Relaxed structures: P-3m1 SrMg2Sb2(0001) on P-421m BaS3(100)

3 cells of SrMg2Sb2(0001) on 2 of BaS3(100), with [1-100] along [01-1]; the film is strained by +2.0% and −2.9% in the plane and +0.4% along its normal. The learned potential PET-MAD placed the film on the substrate, for up to three pairs of terminations. DFT then relaxed up to 6 Å on each side of the interface, with the rest of the substrate held and the rest of the film rigid, and the same atoms of each slab alone.

The interface (12 Ba, 18 Mg, 36 S, 18 Sb and 9 Sr atoms), relaxed in r2SCAN+rVV10:
93
Lattice="4.1638 6.8689 0 -4.1638 6.8689 0 0 0 56" pbc="T T F"
S -2.028 8.303 6.527
S 2.135 8.303 6.527
S -0.908 7.006 7.663
S 3.255 7.006 7.663
Ba -0.02 3.363 7.997
Ba -0.02 10.231 7.997
S -2.027 5.71 8.913
S 2.137 5.71 8.913
S -2.176 9.037 10.069
S 1.987 9.037 10.069
Ba -0.027 6.821 11.228
Ba -0.027 13.69 11.228
S 0.856 3.409 11.296
S 0.856 10.277 11.296
S -2.177 4.665 12.488
S 1.986 4.665 12.488
S -1.986 8.1 13.461
S 2.177 8.1 13.461
Ba 0 3.434 14.692
S -0.864 6.869 14.692
S 3.3 6.869 14.692
Ba 0 10.303 14.692
S -1.987 5.638 15.923
S 2.177 5.638 15.923
S -2.177 9.072 16.896
S 1.987 9.072 16.896
Ba 0 0 18.126
S 0.864 3.434 18.126
Ba 0 6.869 18.126
S 0.864 10.303 18.126
S -2.177 4.665 19.357
S 1.986 4.665 19.357
S -1.986 8.1 20.33
S 2.177 8.1 20.33
S -0.84 6.862 21.533
Ba -0.006 10.327 21.533
Ba 0.021 3.381 21.638
S 3.283 6.858 21.563
S -1.976 5.627 22.758
S 2.173 5.639 22.845
S -2.022 9.116 23.83
S 1.841 9.092 23.75
Ba 0.078 0.218 24.79
Ba 0.025 6.833 24.852
S 0.739 10.438 24.888
S 0.824 3.328 25.067
S -2.142 4.748 26.057
S 2.413 5.84 26.926
Mg 1.556 3.484 27.482
Mg 1.205 11.359 28.342
Mg 0.904 6.8 28.606
Sb 3.849 7.012 28.693
Sb -0.456 9.151 28.933
Sb -0.317 4.469 29.384
Sr 2.438 4.488 31.147
Sr -1.749 6.838 31.136
Sr 2.325 9.098 31.134
Sb 0.975 2.224 33.16
Sb 0.975 6.803 33.16
Sb 0.975 11.383 33.16
Mg -0.446 4.514 34.063
Mg 3.718 6.803 34.063
Mg -0.446 9.093 34.063
Mg 0.999 2.223 36.062
Mg 0.999 6.802 36.062
Mg 0.999 11.381 36.062
Sb -0.421 4.513 36.966
Sb 3.743 6.803 36.966
Sb -0.421 9.092 36.966
Sr 2.359 4.512 38.992
Sr -1.805 6.802 38.992
Sr 2.359 9.092 38.992
Sb 0.975 2.224 41.017
Sb 0.975 6.803 41.017
Sb 0.975 11.383 41.017
Mg -0.446 4.514 41.921
Mg 3.718 6.803 41.921
Mg -0.446 9.093 41.921
Mg 0.999 2.223 43.919
Mg 0.999 6.802 43.919
Mg 0.999 11.381 43.919
Sb -0.421 4.513 44.823
Sb 3.743 6.803 44.823
Sb -0.421 9.092 44.823
Sr 2.334 4.511 46.824
Sr -1.829 6.801 46.824
Sr 2.334 9.09 46.824
Sb 0.959 2.221 48.941
Sb 0.959 6.801 48.941
Sb 0.959 11.38 48.941
Mg -0.467 4.513 49.508
Mg 3.697 6.803 49.508
Mg -0.467 9.093 49.508

The strained slab of P-3m1 SrMg2Sb2(0001) alone (18 Mg, 18 Sb and 9 Sr atoms), relaxed in r2SCAN+rVV10:
45
Lattice="4.1638 6.8689 0 -4.1638 6.8689 0 0 0 34.56" pbc="T T F"
Mg 1.01 2.256 6.765
Mg 1.009 6.835 6.763
Mg 1.01 11.413 6.764
Sb -0.417 4.544 7.333
Sb 3.747 6.833 7.333
Sb -0.416 9.123 7.337
Sr 2.375 4.541 9.448
Sr -1.789 6.83 9.448
Sr 2.375 9.119 9.448
Sb 0.964 2.254 11.449
Sb 0.964 6.834 11.449
Sb 0.964 11.413 11.449
Mg -0.457 4.544 12.353
Mg 3.706 6.833 12.353
Mg -0.457 9.123 12.353
Mg 0.987 2.253 14.351
Mg 0.987 6.832 14.351
Mg 0.987 11.412 14.351
Sb -0.432 4.543 15.255
Sb 3.732 6.833 15.255
Sb -0.432 9.122 15.255
Sr 2.348 4.543 17.281
Sr -1.816 6.832 17.281
Sr 2.348 9.122 17.281
Sb 0.964 2.254 19.307
Sb 0.964 6.834 19.307
Sb 0.964 11.413 19.307
Mg -0.457 4.544 20.21
Mg 3.706 6.833 20.21
Mg -0.457 9.123 20.21
Mg 0.987 2.253 22.208
Mg 0.987 6.832 22.208
Mg 0.987 11.412 22.208
Sb -0.432 4.543 23.112
Sb 3.732 6.833 23.112
Sb -0.432 9.122 23.112
Sr 2.323 4.541 25.113
Sr -1.841 6.831 25.113
Sr 2.323 9.12 25.113
Sb 0.948 2.252 27.23
Sb 0.948 6.831 27.23
Sb 0.948 11.41 27.23
Mg -0.478 4.544 27.797
Mg 3.686 6.833 27.797
Mg -0.478 9.123 27.797
